Relaxed structures: amorphous Sb24.5As24Ge11.5Se40

A learned potential made each cell by melting and quenching, and set its density. DFT then relaxed only the atoms.

A cell of the glass (As19Ge9Sb19Se31), relaxed in r2SCAN-D3:
78
Lattice="13.2029 0 0 0 13.2029 0 0 0 13.2029" pbc="T T T"
Se 4.75 0.912 0.244
Se 5.995 9.448 0.237
As 10.5 0.291 0.278
As 8.506 2.517 0.58
Sb 6.238 3.853 1.197
Se 9.544 9.536 1.324
Se 7.097 6.274 1.47
Sb 10.463 7.131 1.529
Se 7.882 12.829 1.647
Sb 1.083 8.906 1.843
Sb 5 12.055 1.843
Se 11.926 12.47 1.929
Sb 2.199 12.589 2.283
Se 2.962 3.739 2.424
Sb 10.189 2.783 2.804
Se 12.451 5.087 2.823
Se 3.711 7.314 2.936
Se 6.767 9.435 3.428
Sb 10.651 10.711 3.374
Sb 12.444 7.637 3.622
As 6.965 3.402 3.799
Ge 1.03 3.92 3.805
Se 1.303 10.667 3.776
Se 4.166 0.121 3.885
Se 8.93 4.741 3.972
Sb 8.124 12.062 4.018
Se 0.434 1.667 4.148
Ge 3.747 5.268 4.082
Sb 4.551 8.963 4.755
As 9.078 1.388 4.911
Sb 8.407 8.027 4.945
As 5.582 4.59 5.497
Se 1.872 5.184 5.614
Se 10.837 13.171 5.871
Ge 12.542 1.579 6.264
Sb 6.085 7.029 6.389
Sb 3.384 2.064 6.591
Se 8.821 10.056 6.562
Se 11.607 3.686 6.805
As 2.268 12.805 6.754
Se 6.643 0.051 6.955
Se 10.092 6.519 7.373
Sb 0.305 7.564 7.428
Sb 9.443 2.574 7.593
Se 12.622 10.038 7.642
Sb 5.516 10.979 7.553
As 5.553 1.847 8.108
As 0.535 0.692 8.166
As 8.351 5.032 8.176
Se 2.765 7.779 8.422
Ge 9.438 8.645 8.376
As 1.673 2.861 8.531
As 3.293 11.816 8.75
As 7.283 8.112 9.345
As 11.381 9.689 9.66
As 7.039 10.539 9.731
Se 10.677 12.02 9.696
Ge 4.301 0.597 9.768
Se 12.748 6.713 9.767
Ge 1.62 7.654 10.514
As 2.64 2.135 10.73
Ge 8.325 5.09 10.709
Se 11.025 2.739 10.878
Se 6.011 4.296 10.93
As 4.873 6.47 10.907
Se 7.907 0.437 11.046
Se 1.3 9.885 11.271
Sb 4.917 10.413 11.317
Se 1.095 0.365 11.373
As 8.515 7.44 11.384
Ge 5.664 12.958 11.598
As 9.439 11.889 11.767
Se 2.814 6.287 12.123
As 9.863 4.163 12.448
Sb 12.637 1.793 12.742
Ge 6.44 7.283 12.65
Se 12.259 7.235 12.853
Sb 12.449 9.826 12.966

A cell of the glass (As19Ge9Sb19Se32), relaxed in r2SCAN-D3:
79
Lattice="13.2631 0 0 0 13.2631 0 0 0 13.2631" pbc="T T T"
Se 5.49 9.346 0.278
Se 12.612 4.271 0.498
Ge 11.03 9.795 1.004
Sb 1.8 3.539 1.065
As 10.21 0.915 1.242
As 0.921 12.949 1.16
Se 9.002 4.082 1.254
Sb 3.582 7.868 1.342
Sb 13.213 6.948 1.489
Sb 9.211 6.614 1.815
As 8.992 10.864 1.801
Se 7.048 0.452 2.27
Se 1.077 1.579 2.645
Sb 11.047 3.128 2.563
Se 3.299 11.102 2.553
Se 12.629 9.496 2.753
Ge 12.881 11.909 3.031
As 10.449 12.523 3.019
Sb 5.111 1.848 3.411
Se 10.953 6.375 3.561
Se 8.209 9.614 3.695
Sb 5.408 11.381 4.133
Se 3.011 4.834 4.27
As 2.226 9.78 4.281
Sb 7.09 3.784 4.428
Se 9.192 2.225 4.995
As 8.345 13.216 5.193
Sb 10.255 9.768 5.416
Sb 1.084 12.01 5.384
As 4.502 0.293 5.534
Sb 0.759 4.28 5.526
Se 4.287 9.398 5.467
Sb 4.742 5.913 5.84
As 13.183 6.718 6.089
As 10.337 12.342 6.3
As 9.209 5.73 6.517
Se 6.016 3.647 6.82
As 12.801 10.388 6.85
As 2.066 7.363 7.131
Sb 6.621 0.268 7.24
As 7.602 7.541 7.155
Se 6.618 10.924 7.562
Se 1.863 3.553 7.741
Ge 11.416 6.014 7.781
Se 3.004 11.065 7.861
As 8.009 4.426 8.255
Sb 9.232 9.349 8.25
As 1.257 9.446 8.302
Se 10.174 1.471 8.607
Ge 9.777 12.251 8.8
Se 0.243 0.501 8.913
Ge 12.246 11.728 8.914
Sb 2.516 5.629 9.141
As 6.594 6.294 9.054
Se 11.184 7.891 9.227
Sb 12.178 3.959 9.431
Se 4.055 0.975 9.495
Ge 2.241 12.673 9.468
Se 4.504 8.552 9.962
Sb 8.456 2.32 10.242
Sb 5.981 10.691 10.226
Se 0.336 5.863 10.577
As 0.088 10.124 10.563
Se 10.028 4.436 10.846
As 8.218 9.446 10.956
As 7.812 7.07 11.116
Se 1.914 11.374 11.438
Se 8.137 13.176 11.68
Ge 3.901 1.48 11.821
Ge 5.591 7.606 11.922
Se 1.753 2.416 12
Se 11.4 11.222 12.35
Se 5.662 2.846 12.616
Sb 12.177 0.42 12.814
Se 1.531 8.207 13.028
Se 4.374 12.795 13.049
Se 4.468 5.889 13.147
Ge 6.499 0.654 13.208
Se 11.148 7.575 13.193

A cell of the glass (As19Ge9Sb19Se31), relaxed in r2SCAN-D3:
78
Lattice="13.2029 0 0 0 13.2029 0 0 0 13.2029" pbc="T T T"
Se 8.466 7.901 0.372
Sb 0.744 10.358 0.366
Ge 6.759 9.538 0.585
Sb 10.812 12.135 0.865
Sb 8.16 4.287 1.089
Se 4.928 5.505 1.227
Se 10.48 3.179 1.305
Ge 2.766 4.391 1.284
Ge 4.43 9.198 1.361
Se 2.837 1.979 1.529
Se 0.167 12.757 1.646
Sb 5.72 12.989 1.694
Se 3.594 11.42 1.751
Se 7.58 11.208 2.045
As 12.785 7.189 2.328
Sb 8.461 6.716 2.701
Se 7.193 2.843 2.966
Sb 0.773 4.908 3.061
Se 11.18 10.084 3.342
Se 3.878 8.083 3.381
Se 10.927 6.225 3.531
As 2.464 1.61 3.907
Se 9.608 0.353 4.062
Sb 12.916 1.842 4.093
Sb 0.354 9.15 4.068
As 5.423 0.318 4.318
Sb 4.126 3.68 4.364
Ge 8.395 3.986 4.866
Ge 11.085 11.893 4.914
Se 2.285 5.465 5.109
Ge 4.812 9.572 5.058
As 3.864 11.837 5.227
Se 7.18 9.352 5.254
Se 0.042 12.717 5.371
As 6.452 5.588 5.615
Sb 7.663 13.069 5.77
As 12.003 3.378 6.127
Se 12.975 7.937 6.284
Se 7.504 2.387 6.459
As 4.567 2.571 6.764
Sb 9.749 7.303 6.848
Se 3.708 8.409 6.81
As 7.076 7.574 6.922
Se 10.219 11.034 6.953
Se 2.229 1.939 7.225
Sb 1.047 4.214 7.397
Se 4.701 12.099 7.498
Sb 4.862 5.072 7.707
Sb 12.343 9.936 7.985
Sb 11.978 1.535 8.112
As 9.795 4.927 8.113
Sb 3.917 9.911 8.915
Se 9.572 1.585 9.136
As 6.543 3.703 9.22
Se 10.542 8.442 9.169
Sb 11.94 5.891 9.505
Se 2.298 7.08 9.582
Se 6.237 8.949 9.719
Se 13.026 3.219 9.794
As 8.269 5.28 10.019
Sb 6.917 0.293 10.088
As 11.934 11.485 10.735
Ge 9.167 3.174 10.935
Se 8.559 11.707 11.078
As 5.324 3.362 11.322
As 1.192 11.662 11.265
Se 4.919 12.204 11.38
Ge 6.553 10.471 11.502
Ge 3.217 6.431 11.553
As 11.248 0.417 11.857
Se 11.193 5.918 11.988
As 7.291 2.041 12.135
As 5.541 5.703 12.131
As 11.266 3.46 12.251
Se 1.754 4.75 12.397
Sb 0.601 0.795 12.51
Se 3.116 8.649 12.621
As 11.425 9.932 12.619

A cell of the glass (As19Ge9Sb19Se31), relaxed in r2SCAN-D3:
78
Lattice="13.2029 0 0 0 13.2029 0 0 0 13.2029" pbc="T T T"
Sb 6.986 2.733 0.14
Se 10.787 3.1 0.101
Se 4.582 3.759 0.249
Ge 6.49 11.913 0.218
Se 1.235 1.428 0.335
Se 0.56 5.104 0.406
Ge 0.813 12.229 0.419
Ge 11.401 5.373 0.552
Sb 3.459 7.277 1.368
Se 5.978 0.602 1.489
Se 7.892 6.066 1.729
Ge 3.587 9.952 1.654
Se 6.012 10.141 1.711
Se 11.014 13.078 2.032
Se 10.349 8.764 2.196
Ge 11.024 2.212 2.309
Sb 12.914 8.977 2.394
Ge 10.142 6.41 2.46
As 1.489 1.272 2.8
As 0.326 12.188 2.88
As 8.789 2.633 3.259
Se 13.035 2.905 3.414
Se 2.678 11.101 3.498
Se 0.489 6.974 3.815
Sb 8.807 0.018 3.996
Sb 11.155 5.316 4.696
As 5.081 8.321 4.834
Sb 5.812 4.454 4.902
Se 3.267 4.991 5.083
Se 8.28 9.981 5.091
As 5.95 10.66 5.051
Se 9.08 3.77 5.351
Sb 0.646 9.24 5.43
As 10.767 0.595 5.704
As 6.676 6.843 5.982
Se 6.97 0.736 6.064
As 11.482 11.517 6.211
Ge 10.181 7.303 6.391
As 3.222 8.45 6.45
Se 0.612 11.946 6.559
Se 0.023 4.574 6.905
As 0.723 2.329 7.084
As 3.128 6.092 7.241
Ge 8.953 0.794 7.307
Sb 8.092 9.163 7.574
Sb 6.057 3.649 7.663
As 12.52 8.155 7.657
Sb 5.926 11.164 7.696
Sb 3.259 2.896 8.057
As 5.448 6.241 8.082
Se 9.834 5.932 8.321
Se 3.98 9.492 8.451
Se 3.703 0.415 8.722
Se 9.558 2.64 8.678
As 11.342 11.665 8.681
Ge 12.264 5.817 8.95
As 10.705 9.312 9.074
As 9.005 12.316 9.194
As 0.139 1.839 9.442
Sb 0.859 9.4 9.626
As 1.561 13.043 9.847
Se 1.726 7.148 10.448
Sb 1.916 3.604 10.512
Sb 9.392 1.195 10.849
As 7.855 10.572 10.783
Se 6.804 1.523 11.054
Se 7.49 5.116 11.201
Sb 4.887 5.305 11.344
Se 5.598 11.299 11.26
Sb 3.2 1.203 11.544
Sb 11.855 9.607 11.676
Se 10.653 6.536 11.796
Se 12.448 12.226 11.859
Se 4.983 7.649 12.464
Sb 8.154 7.223 12.59
Se 2.61 10.857 12.822
Se 8.79 11.509 12.796
Sb 0.952 7.626 13.061

A cell of the glass (As18Ge9Sb20Se32), relaxed in r2SCAN-D3:
79
Lattice="13.2743 0 0 0 13.2743 0 0 0 13.2743" pbc="T T T"
Se 9.781 9.116 0
As 9.794 5.633 0.415
Ge 11.002 11.126 0.573
As 10.955 1.437 0.809
Se 6.278 7.265 0.798
Sb 4.523 12.657 0.817
Se 2.04 0.981 1.083
Se 3.896 4.147 1.319
Sb 8.442 0.818 1.622
Sb 13.081 7.719 1.599
As 13.166 10.408 1.614
Ge 10.658 3.767 1.799
As 10.396 7.65 1.783
As 3.06 9.232 2.011
Se 12.908 4.165 2.466
Ge 5.368 8.636 2.565
Sb 12.338 0.132 2.778
Se 10.207 11.893 2.836
As 6.89 10.509 2.86
Sb 7.184 4.319 3.072
As 9.24 2.64 3.481
Se 2.872 10.937 3.64
Se 8.749 6.116 4.13
Se 0.167 7.6 4.221
Se 4.9 1.706 4.467
Se 4.954 7.388 4.556
As 11.931 9.368 4.776
Sb 5.265 11.573 4.826
Sb 12.436 4.077 5.043
Sb 8.282 9.645 4.966
Sb 1.655 1.28 5.152
As 5.84 3.64 5.295
Sb 11.959 1.247 5.416
Se 1.649 3.826 5.701
Se 8.757 12.089 5.814
Sb 5.782 9.102 6.318
Se 13.092 10.871 6.271
Se 7.965 2.821 6.484
Sb 9.309 5.296 6.5
As 10.84 7.892 6.503
Sb 1.959 9.593 6.961
As 6.825 12.801 7.069
Se 3.475 11.723 7.367
Se 12.84 6.939 7.507
Se 7.254 6.209 7.843
Sb 2.24 0.671 7.908
Se 4.825 2.843 8.462
Se 2.789 6.067 8.646
As 9.769 8.689 8.675
As 7.181 11.004 8.651
Se 9.681 0.795 8.791
Sb 7.261 3.782 8.87
Se 0.158 12.796 8.977
Sb 11.974 1.664 9.547
Ge 11.434 7.019 9.467
Se 1.64 9.577 9.637
Se 10.988 10.465 9.717
Ge 3.747 4.335 9.934
Ge 9.1 11.966 9.877
Se 10.505 4.88 10.004
Se 5.367 8.419 10.204
Ge 3.092 7.807 10.253
Sb 5.058 10.996 10.33
Se 1.928 3.448 11.203
Sb 7.031 1.39 11.257
Se 5.59 4.997 11.272
Se 12.693 7.462 11.423
As 4.504 0.716 11.786
As 11.619 0.288 11.958
Sb 1.034 13.173 12.012
Sb 11.964 5.093 12.203
As 8.388 12.553 12.211
Se 2.493 7.023 12.467
Se 6.55 11.051 12.595
As 0.948 10.6 12.696
Ge 3.298 2.515 12.952
As 3.361 10.43 13.13
Ge 4.518 5.971 13.179
Se 7.726 2.849 13.251

A cell of the glass (As19Ge9Sb19Se31), relaxed in r2SCAN-D3:
78
Lattice="13.2029 0 0 0 13.2029 0 0 0 13.2029" pbc="T T T"
Se 6.447 4.219 0.105
Se 4.682 11.395 0.121
Se 8.301 10.591 0.361
As 2.936 0.674 0.648
Sb 8.179 6.359 0.693
Se 11.845 0.562 0.913
Se 0.722 10.35 0.932
Se 12.413 6.787 1.005
Se 7.872 0.567 1.112
As 6.992 8.746 1.142
Ge 10.333 7.858 1.512
As 1.469 2.508 1.616
Ge 7.154 2.74 1.737
Se 2.826 4.537 1.827
As 10.202 10.4 1.847
Sb 1.289 12.197 2.64
Se 9.079 3.397 3.194
As 8.429 12.976 3.316
Se 5.555 2.551 3.436
Sb 3.143 8.269 3.36
As 7.113 9.502 3.51
As 6.21 11.819 3.513
Se 3.251 10.822 3.649
As 2.154 1.805 3.92
Sb 7.773 5.686 3.855
Se 9.989 7.04 3.882
Ge 2.34 4.245 4.141
As 5.536 8.038 4.633
Se 12.747 9.041 4.627
Sb 7.607 1.848 4.938
Se 0.35 5.354 4.93
Sb 12.699 12.273 5
As 13.145 1.768 5.058
Ge 1.326 7.565 5.277
Se 4.052 5.227 5.518
As 9.36 9.774 5.518
As 6.147 11.659 6.008
Se 7.849 5.225 6.442
Sb 10.391 4.464 6.594
As 8.569 11.891 6.583
Se 10.15 1.917 6.748
As 5.567 9.325 6.741
As 11.573 9.78 6.661
Se 3.625 1.882 6.834
Sb 1.739 11.644 6.755
Sb 1.089 1.182 7.462
Se 2.273 7.92 7.455
Ge 3.378 4.23 7.577
Sb 8.077 8.599 7.6
Ge 5.549 0.714 8.001
Se 11.62 7.711 7.962
Se 1.122 4.441 8.338
Se 8.425 10.934 8.766
Ge 0.443 8.624 8.857
As 0.386 11.089 8.991
Se 10.347 4.638 9.173
As 4.648 11.774 9.247
Sb 5.162 5.047 9.412
Se 6.271 2.733 9.523
Sb 9.512 2.217 9.574
Se 11.765 0.895 10.083
As 2.787 1.336 10.209
Ge 1.822 3.555 10.497
Se 6.226 8.715 10.727
Sb 2.502 11.093 10.695
Sb 8.213 6.988 11.043
Se 0.804 7.956 11.11
Se 3.456 5.119 11.337
Se 10.195 8.611 11.396
Sb 6.049 12.506 11.398
Sb 11.872 6.557 11.672
As 1.486 0.106 11.894
Sb 4.67 1.833 12.062
Ge 11.736 2.006 12.151
Se 0.213 3.795 12.232
Se 9.698 3.132 12.251
Sb 4.755 8.859 12.844
Sb 11.771 11.351 13.053
